Relaxed point defects in TePr4O5 (P-3m1)

Each is one defect in a periodic cell, named by the atoms that it adds and removes. Nearby atoms may have rearranged, and its site needn't be the most stable one. Unless it was free, the lattice is the bulk crystal's, which may come from another functional.

O in place of one Pr atom (O36Pr27Te7, charge -3), relaxed in r2SCAN:
70
Lattice="-8.0162 -6.9422 0 -10.0203 3.4711 0 0 0 -13.4969" pbc="T T T"
Pr -12.066 -4.547 -11.26
Pr -1.952 -1.221 -11.256
Pr -14.062 -1.157 -11.212
Pr -9.936 -1.2 -11.217
Pr -5.921 -1.104 -11.233
Pr -8.045 2.365 -11.214
O -10.13 -5.837 -10.564
O -3.956 -2.37 -10.627
O -12.021 -2.259 -10.608
O -9.98 1.114 -10.603
O -6.056 1.247 -10.632
O -15.806 -2.431 -10.481
O -7.914 -1.99 -10.519
O -3.382 0.363 -10.198
O -12.017 -4.483 -8.758
O -9.997 -1.188 -8.787
O -1.844 -1.207 -8.756
O -13.999 -1.083 -8.758
O -5.885 -1.088 -8.832
O -7.987 2.296 -8.765
Pr -7.92 -2.23 -8.262
Pr -5.946 1.195 -8.26
Pr -10.112 -5.835 -8.161
Pr -15.966 -2.32 -8.226
Pr -12.006 -2.247 -8.199
Pr -3.935 -2.246 -8.24
Pr -9.931 1.124 -8.192
O -8.023 -4.622 -8.007
O -14.047 -3.406 -6.754
O -7.923 -0.062 -6.829
O -3.934 0.062 -6.832
O -5.757 -3.243 -6.715
O -11.954 0.004 -6.68
O -10.247 -3.334 -6.611
O -9.955 3.198 -6.648
Pr -8.018 -4.591 -5.465
Pr -5.968 -1.155 -5.356
Pr -12 -4.543 -5.34
Pr -10.036 -1.201 -5.309
Pr -1.874 -1.188 -5.317
Pr -14.021 -1.067 -5.333
Pr -8.005 2.363 -5.345
O -9.975 -5.764 -4.82
O -7.978 -2.325 -4.773
O -16.044 -2.245 -4.795
O -5.981 1.181 -4.768
O -12.064 -2.265 -4.65
O -3.932 -2.243 -4.683
O -9.933 1.107 -4.664
O -11.99 -4.613 -2.966
O -8.008 -4.608 -2.975
O -5.999 -1.132 -2.97
O -7.969 2.371 -2.965
O -9.997 -1.185 -2.927
O -14.041 -1.111 -2.947
O -1.918 -1.131 -2.948
Pr -9.971 -5.762 -2.357
Pr -5.985 1.173 -2.376
Pr -16.042 -2.257 -2.34
Pr -12.012 -2.302 -2.291
Pr -7.99 -2.326 -2.326
Pr -3.987 -2.282 -2.312
Pr -9.964 1.171 -2.294
Te -8.007 -6.884 -0.053
Te -14.04 -3.466 -0.068
Te -6.01 -3.458 -0.055
Te -7.957 0.012 -0.056
Te -3.966 0.047 -0.094
Te -9.975 -3.487 -0.046
Te -12.001 -0.005 -0.039

O in place of one Pr atom (O36Pr27Te7, charge -5), relaxed in r2SCAN:
70
Lattice="-8.0162 -6.9422 0 -10.0203 3.4711 0 0 0 -13.4969" pbc="T T T"
Pr -1.951 -1.238 -11.251
Pr -5.916 -1.115 -11.255
Pr -11.881 -4.546 -11.165
Pr -10.002 -1.331 -11.165
Pr -14.123 -1.158 -11.226
Pr -7.995 2.283 -11.231
O -12.179 -2.222 -10.68
O -10.366 -6.097 -10.624
O -3.962 -2.337 -10.621
O -7.904 -1.864 -10.614
O -9.983 1.11 -10.631
O -5.97 1.158 -10.634
O -15.806 -2.498 -10.497
O -10.025 -3.477 -9.673
O -5.962 -1.233 -8.802
O -13.963 -1.134 -8.766
O -1.943 -1.144 -8.78
O -7.986 2.236 -8.822
O -12.201 -4.696 -8.68
O -10.058 -1.006 -8.678
Pr -10.012 -5.588 -8.447
Pr -8.168 -2.42 -8.437
Pr -11.894 -2.4 -8.315
Pr -15.858 -2.41 -8.21
Pr -3.952 -2.304 -8.211
Pr -6.06 1.023 -8.227
Pr -10.003 1.225 -8.211
O -7.861 -4.707 -7.968
O -14.107 -3.486 -6.72
O -10.204 -3.385 -6.696
O -4.062 -0.091 -6.725
O -7.972 0.032 -6.708
O -5.653 -3.358 -6.62
O -12.019 0.082 -6.641
O -9.889 3.17 -6.61
Pr -7.964 -4.675 -5.486
Pr -12.002 -4.638 -5.405
Pr -10.004 -1.192 -5.379
Pr -5.945 -1.221 -5.384
Pr -1.922 -1.189 -5.353
Pr -13.985 -1.104 -5.343
Pr -7.998 2.279 -5.337
O -9.968 -5.777 -4.816
O -7.994 -2.385 -4.811
O -16.016 -2.297 -4.752
O -12.013 -2.334 -4.718
O -9.984 1.084 -4.65
O -5.962 1.129 -4.733
O -3.923 -2.288 -4.622
O -11.985 -4.662 -3.002
O -7.983 -4.654 -2.981
O -9.986 -1.212 -2.977
O -6.002 -1.185 -2.98
O -1.932 -1.145 -2.951
O -7.972 2.307 -2.953
O -14.005 -1.165 -2.946
Pr -9.963 -5.791 -2.373
Pr -11.989 -2.355 -2.352
Pr -7.992 -2.363 -2.377
Pr -5.979 1.123 -2.377
Pr -16.016 -2.315 -2.345
Pr -3.977 -2.321 -2.3
Pr -9.983 1.136 -2.308
Te -18.009 -3.457 -0.064
Te -13.993 -3.503 -0.07
Te -9.959 -3.516 -0.112
Te -6.036 -3.489 -0.083
Te -11.992 -0.064 -0.07
Te -7.991 -0.039 -0.09
Te -3.957 0.029 -0.101

O in place of one Pr atom (O36Pr27Te7, charge -2, atomic moments summing to 0.6 μB), loosely relaxed in r2SCAN:
70
Lattice="-8.0162 -6.9422 0 -10.0203 3.4711 0 0 0 -13.4969" pbc="T T T"
Te -10.12 -3.518 -13.456
Te -5.92 -3.532 -13.444
Pr -1.981 -1.135 -11.167
Pr -8.031 2.315 -11.175
Pr -12.025 -4.679 -11.099
Pr -14.033 -1.203 -11.067
Pr -10.008 -1.196 -11.13
Pr -6.021 -1.188 -11.134
O -10.025 1.119 -10.578
O -6.024 1.131 -10.553
O -10.254 -5.929 -10.451
O -12.028 -2.342 -10.528
O -3.994 -2.326 -10.547
O -8.015 -2.091 -10.472
O -15.788 -2.481 -10.444
O -8.038 2.234 -8.767
O -12.067 -4.621 -8.714
O -10.062 -1.203 -8.725
O -5.977 -1.164 -8.731
O -1.958 -1.202 -8.741
O -14.019 -1.128 -8.671
Pr -10.077 -5.837 -8.185
Pr -15.99 -2.401 -8.178
Pr -8.011 -2.286 -8.195
Pr -10.012 1.114 -8.164
Pr -6.031 1.143 -8.156
Pr -12.038 -2.341 -8.125
Pr -3.987 -2.286 -8.149
O -8.014 -4.658 -7.962
O -14.102 -3.516 -6.776
O -8.009 -0.049 -6.751
O -3.972 0.016 -6.778
O -10.278 -3.367 -6.632
O -5.787 -3.31 -6.62
O -11.995 0.012 -6.643
O -9.977 3.143 -6.64
Pr -8.013 -4.633 -5.427
Pr -12.008 -4.629 -5.308
Pr -10.065 -1.205 -5.293
Pr -6.009 -1.191 -5.319
Pr -1.911 -1.196 -5.289
Pr -14.066 -1.085 -5.307
Pr -8.04 2.286 -5.292
O -9.992 -5.793 -4.756
O -8.026 -2.356 -4.787
O -16.048 -2.318 -4.755
O -12.106 -2.311 -4.665
O -6.003 1.142 -4.707
O -3.959 -2.263 -4.649
O -9.988 1.088 -4.588
O -8.008 -4.656 -2.978
O -12.003 -4.642 -2.918
O -10.044 -1.21 -2.897
O -6.032 -1.17 -2.925
O -14.075 -1.122 -2.912
O -1.961 -1.145 -2.89
O -8 2.319 -2.893
Pr -9.979 -5.786 -2.316
Pr -16.06 -2.314 -2.323
Pr -12.06 -2.305 -2.327
Pr -8.028 -2.34 -2.319
Pr -4.003 -2.273 -2.316
Pr -6.004 1.143 -2.317
Pr -10.007 1.144 -2.236
O -7.981 -3.596 -0.341
Te -7.978 -6.876 -0.002
Te -13.949 -3.494 -0.013
Te -8.029 -0.058 -0.008
Te -12.136 -0.022 -0.004
Te -4.009 -0.015 -0.014

Te in place of one Pr atom (O35Pr27Te8, charge +1), loosely relaxed in r2SCAN:
70
Lattice="-8.0162 -6.9422 0 -10.0203 3.4711 0 0 0 -13.4969" pbc="T T T"
Te -8.038 0.004 -13.487
Te -8.013 -6.865 -13.429
Te -9.977 -3.519 -13.369
Te -6.08 -3.527 -13.382
Te -8.034 -4.462 -11.318
Pr -10.048 -1.138 -11.18
Pr -5.999 -1.14 -11.171
Pr -2.003 -1.128 -11.181
Pr -8.027 2.33 -11.17
Pr -12.055 -4.621 -11.145
Pr -14.021 -1.147 -11.139
O -8.029 -2.405 -10.658
O -10.117 -5.8 -10.593
O -15.905 -2.367 -10.571
O -4.008 -2.288 -10.558
O -10.04 1.153 -10.571
O -6.025 1.154 -10.566
O -12.023 -2.291 -10.544
O -8.011 -4.623 -9.133
O -9.995 -1.157 -8.797
O -6.039 -1.165 -8.794
O -2.009 -1.147 -8.767
O -8.036 2.293 -8.756
O -12.05 -4.597 -8.735
O -14.01 -1.123 -8.711
Pr -9.989 -5.745 -8.238
Pr -8.016 -2.382 -8.196
Pr -16.06 -2.312 -8.234
Pr -12.011 -2.29 -8.169
Pr -4.009 -2.268 -8.183
Pr -10.042 1.15 -8.191
Pr -6.024 1.151 -8.18
O -8.034 -6.775 -6.806
O -9.846 -3.537 -6.833
O -6.201 -3.534 -6.79
O -11.953 0.029 -6.752
O -14.085 -3.473 -6.703
O -8.003 -0.034 -6.685
O -4.047 0.004 -6.737
Pr -12.038 -4.667 -5.307
Pr -8.025 -4.624 -5.28
Pr -14.04 -1.202 -5.334
Pr -9.992 -1.097 -5.31
Pr -6.063 -1.145 -5.304
Pr -2.029 -1.148 -5.333
Pr -7.989 2.336 -5.297
O -12.007 -2.325 -4.765
O -4.031 -2.338 -4.764
O -10.047 -5.795 -4.685
O -16.026 -2.312 -4.669
O -8.038 -2.297 -4.656
O -10.021 1.207 -4.714
O -6.012 1.16 -4.674
O -12.017 -4.613 -2.904
O -8.022 -4.624 -2.852
O -14.017 -1.165 -2.932
O -6.016 -1.174 -2.901
O -2.038 -1.166 -2.93
O -10.038 -1.129 -2.911
O -8.025 2.321 -2.896
Pr -12.038 -2.299 -2.359
Pr -4.006 -2.316 -2.363
Pr -10.03 -5.793 -2.307
Pr -16.03 -2.327 -2.295
Pr -8.03 -2.301 -2.304
Pr -10.032 1.173 -2.311
Pr -6.021 1.163 -2.276
Te -13.982 -3.454 -0.006
Te -12.047 -0.014 -0.015
Te -4.036 -0.037 -0.025

Te in place of one Pr atom (O35Pr27Te8, charge -1), loosely relaxed in r2SCAN:
70
Lattice="-8.0162 -6.9422 0 -10.0203 3.4711 0 0 0 -13.4969" pbc="T T T"
Te -12.024 -0.014 -13.477
Te -8.025 -0.009 -13.495
Pr -11.986 -4.641 -11.188
Pr -8.004 -4.625 -11.164
Pr -14.041 -1.17 -11.182
Pr -10.004 -1.191 -11.168
Pr -6.011 -1.159 -11.235
Pr -1.978 -1.165 -11.214
Pr -7.998 2.336 -11.21
O -9.979 -5.797 -10.567
O -12.033 -2.333 -10.584
O -7.999 -2.334 -10.566
O -4.009 -2.327 -10.641
O -9.986 1.129 -10.627
O -5.984 1.175 -10.621
O -16.043 -2.295 -10.547
O -1.981 -1.155 -8.856
O -6.028 -1.143 -8.889
O -7.974 2.364 -8.853
O -11.943 -4.661 -8.798
O -9.999 -1.25 -8.784
O -14.028 -1.195 -8.778
O -7.998 -4.638 -8.747
Pr -12.044 -2.353 -8.205
Pr -4.024 -2.281 -8.241
Pr -9.959 1.136 -8.226
Pr -6.002 1.159 -8.221
Pr -9.959 -5.852 -8.144
Pr -16.059 -2.323 -8.111
Pr -7.94 -2.308 -8.134
O -8.006 0.065 -6.864
O -13.931 -3.572 -6.828
O -5.729 -3.22 -6.816
O -4.093 -0.08 -6.827
O -10.015 3.111 -6.836
O -10.104 -3.435 -6.717
O -11.939 0.027 -6.702
Pr -12.175 -4.566 -5.292
Pr -5.897 -1.159 -5.328
Pr -1.937 -1.229 -5.324
Pr -14.082 -1.071 -5.309
Pr -10.13 -1.091 -5.276
Pr -8.066 2.291 -5.309
Te -8.905 -4.116 -4.999
O -10.155 -5.881 -4.852
O -7.979 -2.161 -4.834
O -15.826 -2.436 -4.74
O -12.11 -2.263 -4.703
O -6.043 1.15 -4.685
O -3.949 -2.28 -4.618
O -10.022 1.132 -4.602
O -12.085 -4.634 -2.904
O -8.002 -4.638 -2.917
O -6.016 -1.175 -2.894
O -14.024 -1.105 -2.889
O -10.039 -1.138 -2.884
O -1.978 -1.111 -2.885
O -8.041 2.282 -2.884
Pr -16.02 -2.319 -2.42
Pr -10.052 -5.766 -2.325
Pr -12.038 -2.313 -2.306
Pr -8.029 -2.301 -2.321
Pr -3.995 -2.296 -2.26
Pr -6.049 1.142 -2.289
Pr -10.033 1.174 -2.235
Te -8.008 -6.902 -0.011
Te -14.045 -3.467 -0.005
Te -10.007 -3.479 -0.013
Te -6.028 -3.496 -0.023
Te -3.986 0.019 -0.007

Te in place of one Pr atom (O35Pr27Te8, charge -3), loosely relaxed in r2SCAN:
70
Lattice="-8.0162 -6.9422 0 -10.0203 3.4711 0 0 0 -13.4969" pbc="T T T"
Te -9.874 -3.578 -13.314
Pr -14.059 -1.198 -11.221
Pr -9.979 -1.141 -11.171
Pr -2.024 -1.119 -11.235
Pr -5.762 -0.993 -11.172
Pr -8.083 2.316 -11.231
Pr -12.089 -4.605 -11.146
Te -8.751 -4.536 -10.927
O -3.893 -2.437 -10.637
O -12.061 -2.263 -10.566
O -10.054 1.15 -10.611
O -6.108 1.293 -10.609
O -15.761 -2.507 -10.502
O -7.863 -1.456 -10.472
O -3.539 0.301 -10.203
O -10.052 -1.192 -8.757
O -1.83 -1.174 -8.789
O -8.014 2.248 -8.766
O -12.119 -4.488 -8.651
O -5.864 -1.162 -8.706
O -14.043 -1.093 -8.735
Pr -10.23 -5.863 -8.27
Pr -3.877 -2.257 -8.258
Pr -7.964 -2.233 -8.328
Pr -6.006 1.137 -8.251
Pr -15.986 -2.374 -8.242
Pr -12.051 -2.23 -8.185
Pr -9.956 1.11 -8.192
O -8.049 -4.688 -8.045
O -7.963 -0.145 -6.831
O -3.852 0.018 -6.802
O -14.163 -3.382 -6.729
O -11.983 0.048 -6.733
O -5.843 -3.359 -6.636
O -10.212 -3.348 -6.601
O -9.924 3.152 -6.623
Pr -8.005 -4.596 -5.514
Pr -11.961 -4.581 -5.361
Pr -5.968 -1.206 -5.391
Pr -14.089 -1.105 -5.36
Pr -10.002 -1.237 -5.321
Pr -1.877 -1.204 -5.342
Pr -8.003 2.357 -5.339
O -9.964 -5.783 -4.797
O -5.952 1.151 -4.803
O -16.075 -2.275 -4.73
O -12.083 -2.278 -4.702
O -7.971 -2.34 -4.744
O -3.94 -2.276 -4.695
O -9.934 1.048 -4.655
O -11.946 -4.6 -2.961
O -5.982 -1.157 -2.99
O -1.915 -1.162 -2.962
O -14.03 -1.143 -2.951
O -7.951 2.333 -2.964
O -8.012 -4.61 -2.944
O -10.003 -1.295 -2.896
Pr -9.946 -5.817 -2.402
Pr -12.069 -2.299 -2.368
Pr -5.97 1.153 -2.4
Pr -16.047 -2.288 -2.321
Pr -7.938 -2.34 -2.337
Pr -3.97 -2.298 -2.334
Pr -9.948 1.11 -2.31
Te -13.984 -3.501 -0.087
Te -5.985 -3.438 -0.059
Te -11.988 -0.054 -0.072
Te -7.923 -0.026 -0.099
Te -3.933 0.062 -0.135
Te -9.991 3.451 -0.146

Te in place of one Pr atom (O35Pr27Te8, charge -5), loosely relaxed in r2SCAN:
70
Lattice="-8.0162 -6.9422 0 -10.0203 3.4711 0 0 0 -13.4969" pbc="T T T"
Pr -9.952 -1.208 -11.254
Pr -11.981 -4.674 -11.168
Pr -13.993 -1.201 -11.248
Pr -2.031 -1.062 -11.156
Pr -5.798 -1.035 -11.194
Pr -8.097 2.355 -11.243
Te -8.799 -4.997 -10.736
O -3.926 -2.454 -10.653
O -6.125 1.287 -10.675
O -12.01 -2.313 -10.61
O -7.887 -1.729 -10.554
O -10.047 1.116 -10.624
O -15.628 -2.524 -10.498
O -3.721 0.194 -10.07
O -10.039 -1.194 -8.831
O -5.973 -1.184 -8.761
O -7.988 2.248 -8.766
O -1.858 -1.203 -8.685
O -14.003 -1.083 -8.741
O -12.057 -4.495 -8.644
Pr -15.968 -2.364 -8.259
Pr -8.01 -2.293 -8.334
Pr -3.955 -2.214 -8.283
Pr -5.921 1.108 -8.332
Pr -12.02 -2.235 -8.216
Pr -9.933 1.103 -8.224
Pr -10.144 -5.854 -8.131
O -7.933 -4.62 -7.728
O -8.027 -0.148 -6.814
O -4.02 -0.012 -6.797
O -14.122 -3.383 -6.741
O -11.934 0 -6.665
O -9.926 3.125 -6.651
O -10.261 -3.282 -6.639
O -5.668 -3.246 -6.645
Pr -7.987 -4.591 -5.415
Pr -12.02 -4.54 -5.387
Pr -5.95 -1.179 -5.383
Pr -7.997 2.363 -5.369
Pr -10.006 -1.196 -5.335
Pr -1.872 -1.213 -5.34
Pr -14.034 -1.057 -5.348
O -9.986 -5.764 -4.864
O -16.038 -2.262 -4.751
O -5.986 1.173 -4.799
O -12.074 -2.278 -4.683
O -7.966 -2.337 -4.738
O -9.936 1.107 -4.66
O -3.911 -2.245 -4.65
O -12.001 -4.616 -3.018
O -9.997 -1.186 -2.954
O -5.976 -1.129 -2.972
O -1.919 -1.131 -2.965
O -7.947 2.354 -2.983
O -7.995 -4.616 -2.917
O -14.047 -1.094 -2.945
Pr -9.97 -5.756 -2.385
Pr -5.979 1.171 -2.406
Pr -16.028 -2.274 -2.312
Pr -12.028 -2.287 -2.335
Pr -7.988 -2.325 -2.316
Pr -3.979 -2.28 -2.302
Pr -9.953 1.156 -2.321
Te -18.027 -3.469 -0.159
Te -10.043 -3.451 -0.18
Te -14.003 -3.503 -0.079
Te -7.935 0.013 -0.094
Te -11.982 0.052 -0.06
Te -3.92 0.082 -0.109
Te -6.015 -3.454 -0.037

Pr in place of one O atom (O34Pr29Te7, charge +1, atomic moments summing to 0.9 μB), loosely relaxed in r2SCAN:
70
Lattice="-8.0162 -6.9422 0 -10.0203 3.4711 0 0 0 -13.4969" pbc="T T T"
Te -14.015 -3.471 -13.47
Te -8.031 0.007 -13.472
Te -4.016 -0.017 -13.471
Te -5.746 -3.353 -13.396
Te -10.264 -3.338 -13.398
Te -10.01 3.23 -13.391
Pr -12.035 -4.66 -11.116
Pr -8.014 -4.629 -11.075
Pr -13.991 -1.191 -11.108
Pr -2.042 -1.174 -11.123
Pr -10.012 -1.117 -11.116
Pr -6.028 -1.14 -11.116
Pr -7.988 2.315 -11.117
O -10.007 -5.794 -10.545
O -16.031 -2.303 -10.537
O -11.998 -2.329 -10.533
O -8.025 -2.323 -10.542
O -4.027 -2.335 -10.536
O -10.021 1.181 -10.538
O -6.013 1.151 -10.526
O -8.017 -4.629 -8.773
O -12.015 -4.645 -8.748
O -14.014 -1.175 -8.726
O -6.024 -1.165 -8.741
O -2.026 -1.165 -8.742
O -10.011 -1.139 -8.738
O -8.011 2.328 -8.747
Pr -12.003 -2.337 -8.165
Pr -4.023 -2.323 -8.169
Pr -10.016 1.179 -8.17
Pr -10.004 -5.787 -8.138
Pr -16.046 -2.305 -8.134
Pr -8.02 -2.331 -8.134
Pr -6.012 1.158 -8.149
O -8.038 -6.918 -6.785
O -13.994 -3.504 -6.767
O -10 -3.473 -6.78
O -6.041 -3.501 -6.772
O -8.011 0.047 -6.767
O -4.035 -0.014 -6.763
O -12.012 -0.003 -6.748
Pr -12.059 -4.61 -5.373
Pr -14.007 -1.156 -5.398
Pr -2.014 -1.176 -5.394
Pr -10.052 -1.125 -5.402
Pr -5.975 -1.132 -5.382
Pr -8.011 2.269 -5.377
Pr -8.015 -4.623 -5.268
O -10.056 -5.801 -4.78
O -16.001 -2.343 -4.787
O -12.008 -2.313 -4.794
O -8.015 -2.261 -4.797
O -4.019 -2.336 -4.802
O -10.031 1.184 -4.791
O -6.01 1.156 -4.759
O -12.109 -4.603 -2.983
O -13.937 -1.179 -3.015
O -2.076 -1.228 -3.01
O -10.06 -1.054 -3.02
O -5.95 -1.094 -2.993
O -7.996 2.23 -2.99
Pr -10.278 -5.93 -2.452
Pr -15.783 -2.469 -2.456
Pr -8.019 -2.007 -2.482
Pr -4.04 -2.371 -2.399
Pr -11.968 -2.306 -2.396
Pr -10.056 1.216 -2.394
Pr -6.01 1.156 -2.315
Pr -8.017 -4.602 -1.092
Te -12.035 0.009 -0.007

Pr in place of one O atom (O34Pr29Te7, charge +3), loosely relaxed in r2SCAN:
70
Lattice="-8.0162 -6.9422 0 -10.0203 3.4711 0 0 0 -13.4969" pbc="T T T"
Te -14.052 -3.428 -13.415
Te -12.033 -0.004 -13.418
Te -8.04 -0.041 -13.417
Te -3.973 0.003 -13.419
Pr -8.032 -4.634 -11.929
Pr -11.986 -4.633 -11.167
Pr -6.064 -1.198 -11.151
Pr -8.031 2.365 -11.152
Pr -14.061 -1.189 -11.106
Pr -9.983 -1.16 -11.111
Pr -2.019 -1.124 -11.116
O -5.986 1.133 -10.595
O -4.042 -2.365 -10.54
O -11.955 -2.313 -10.536
O -10.047 1.217 -10.526
O -8.084 -2.615 -10.35
O -9.734 -5.668 -10.347
O -16.28 -2.162 -10.35
Pr -7.958 -4.609 -9.008
O -12.053 -4.663 -8.788
O -6.031 -1.101 -8.762
O -7.99 2.284 -8.754
O -2.167 -1.256 -8.685
O -13.859 -1.242 -8.653
O -10.034 -0.978 -8.656
Pr -11.849 -2.395 -8.207
Pr -4.176 -2.442 -8.205
Pr -6.009 1.166 -8.229
Pr -10.069 1.344 -8.198
Pr -10.437 -6.044 -7.892
Pr -15.582 -2.57 -7.859
Pr -8.028 -1.804 -7.849
O -9.617 -3.693 -7.255
O -8.038 -6.504 -7.239
O -6.332 -3.67 -7.175
O -13.893 -3.629 -6.682
O -4.197 -0.018 -6.657
O -7.962 0.181 -6.65
O -12.025 0.021 -6.482
Pr -8.007 -4.624 -5.448
Pr -12.116 -4.68 -5.166
Pr -2.12 -1.271 -5.234
Pr -13.871 -1.175 -5.244
Pr -6.005 -1.057 -5.166
Pr -10.08 -0.987 -5.233
Pr -7.932 2.249 -5.16
O -10.049 -5.816 -4.887
O -15.977 -2.336 -4.912
O -8.042 -2.259 -4.904
O -11.927 -2.377 -4.729
O -4.113 -2.363 -4.702
O -10.021 1.285 -4.701
O -6.012 1.156 -4.505
O -8.009 -4.627 -2.998
O -13.996 -1.174 -2.932
O -2.042 -1.17 -2.92
O -10.026 -1.12 -2.926
O -12.018 -4.645 -2.846
O -6.034 -1.148 -2.846
O -8.006 2.322 -2.841
Pr -9.994 -5.784 -2.33
Pr -16.046 -2.295 -2.332
Pr -12.03 -2.31 -2.268
Pr -8.031 -2.34 -2.333
Pr -4.008 -2.318 -2.258
Pr -10.028 1.153 -2.254
Pr -6.013 1.158 -2.099
Te -10.148 -3.385 -0.097
Te -5.881 -3.406 -0.092
Te -10.028 3.312 -0.1

Pr in place of one O atom (O34Pr29Te7, charge +5), loosely relaxed in r2SCAN:
70
Lattice="-8.0162 -6.9422 0 -10.0203 3.4711 0 0 0 -13.4969" pbc="T T T"
Te -14.045 -3.424 -13.411
Te -12.019 0.003 -13.403
Te -8.066 -0.036 -13.41
Te -3.952 -0.015 -13.405
Pr -8.016 -4.629 -12.019
Pr -11.983 -4.652 -11.153
Pr -6.053 -1.18 -11.152
Pr -8.017 2.362 -11.151
Pr -14.033 -1.188 -11.107
Pr -9.991 -1.146 -11.101
Pr -2.028 -1.138 -11.109
O -6.014 1.156 -10.58
O -4.068 -2.37 -10.524
O -11.946 -2.34 -10.521
O -10.038 1.232 -10.522
O -9.741 -5.679 -10.371
O -8.066 -2.609 -10.365
O -16.262 -2.126 -10.367
Pr -8.018 -4.629 -9.032
O -12.056 -4.67 -8.771
O -6.028 -1.113 -8.767
O -7.971 2.305 -8.768
O -13.86 -1.255 -8.671
O -2.174 -1.251 -8.681
O -10.021 -0.965 -8.663
Pr -11.842 -2.391 -8.198
Pr -4.158 -2.44 -8.201
Pr -6.014 1.157 -8.203
Pr -10.055 1.353 -8.199
Pr -10.468 -6.053 -7.828
Pr -15.579 -2.569 -7.828
Pr -8.021 -1.793 -7.824
O -8.035 -6.428 -7.37
O -9.559 -3.722 -7.376
O -6.46 -3.747 -7.367
O -13.879 -3.633 -6.647
O -4.22 -0.046 -6.639
O -7.949 0.211 -6.638
O -12.028 0.01 -6.465
Pr -8.015 -4.627 -5.435
Pr -2.145 -1.299 -5.216
Pr -13.835 -1.201 -5.221
Pr -10.077 -0.96 -5.221
Pr -12.132 -4.678 -5.131
Pr -6.002 -1.033 -5.13
Pr -7.918 2.247 -5.133
O -10.049 -5.823 -4.965
O -15.982 -2.32 -4.976
O -8.037 -2.265 -4.971
O -11.901 -2.38 -4.699
O -4.131 -2.385 -4.693
O -10.023 1.3 -4.692
O -6.011 1.161 -4.459
O -8.015 -4.627 -2.991
O -14 -1.189 -2.918
O -2.049 -1.168 -2.912
O -10.008 -1.116 -2.917
O -12.003 -4.648 -2.819
O -6.043 -1.162 -2.818
O -8.008 2.344 -2.82
Pr -9.998 -5.795 -2.332
Pr -16.037 -2.291 -2.331
Pr -8.036 -2.33 -2.334
Pr -12.025 -2.307 -2.249
Pr -4.006 -2.319 -2.248
Pr -10.026 1.154 -2.248
Pr -6.014 1.158 -2.058
Te -10.151 -3.384 -0.086
Te -5.879 -3.401 -0.081
Te -10.027 3.319 -0.084

Pr in place of one O atom (O34Pr29Te7, charge -1), loosely relaxed in r2SCAN:
70
Lattice="-8.0162 -6.9422 0 -10.0203 3.4711 0 0 0 -13.4969" pbc="T T T"
Te -14.01 -3.467 -13.466
Te -12.025 0.006 -13.491
Te -8.031 0.014 -13.462
Te -4.01 -0.016 -13.465
Te -10.174 -3.383 -13.357
Te -5.848 -3.397 -13.355
Te -10.022 3.309 -13.356
Pr -12.021 -4.66 -11.129
Pr -8.014 -4.626 -11.089
Pr -14.003 -1.182 -11.124
Pr -2.032 -1.165 -11.131
Pr -10.01 -1.127 -11.128
Pr -6.037 -1.144 -11.134
Pr -7.988 2.33 -11.136
O -10.003 -5.796 -10.523
O -16.03 -2.297 -10.521
O -12.003 -2.335 -10.543
O -8.033 -2.322 -10.524
O -4.031 -2.328 -10.547
O -10.015 1.183 -10.548
O -6.009 1.154 -10.539
O -12.007 -4.661 -8.753
O -8.015 -4.628 -8.75
O -6.047 -1.161 -8.762
O -2.026 -1.161 -8.751
O -7.997 2.341 -8.765
O -14.016 -1.176 -8.744
O -10.014 -1.141 -8.748
Pr -12.004 -2.343 -8.172
Pr -4.04 -2.318 -8.176
Pr -10.004 1.191 -8.177
Pr -6.014 1.152 -8.158
Pr -9.989 -5.789 -8.105
Pr -16.046 -2.296 -8.105
Pr -8.03 -2.336 -8.105
O -13.962 -3.498 -6.786
O -10.067 -3.435 -6.8
O -5.962 -3.447 -6.797
O -4.068 -0.067 -6.791
O -8.034 0.082 -6.795
O -10.025 3.406 -6.816
O -12.022 0.001 -6.743
Pr -12.061 -4.588 -5.361
Pr -13.994 -1.152 -5.366
Pr -2.023 -1.2 -5.369
Pr -10.057 -1.12 -5.373
Pr -5.955 -1.148 -5.359
Pr -8.028 2.261 -5.362
Pr -8.017 -4.619 -5.146
O -10.09 -5.825 -4.863
O -15.973 -2.357 -4.857
O -8.02 -2.225 -4.861
O -11.998 -2.31 -4.772
O -4.019 -2.349 -4.766
O -10.042 1.189 -4.767
O -6.009 1.154 -4.778
O -12.135 -4.607 -2.98
O -2.125 -1.25 -2.992
O -13.886 -1.214 -2.992
O -5.928 -1.069 -2.979
O -10.058 -0.999 -2.998
O -7.974 2.207 -2.982
Pr -10.25 -5.919 -2.468
Pr -15.805 -2.455 -2.458
Pr -8.03 -2.029 -2.473
Pr -11.906 -2.329 -2.353
Pr -10.073 1.283 -2.358
Pr -4.088 -2.419 -2.347
Pr -6.008 1.152 -2.307
Pr -8.013 -4.611 -1.336
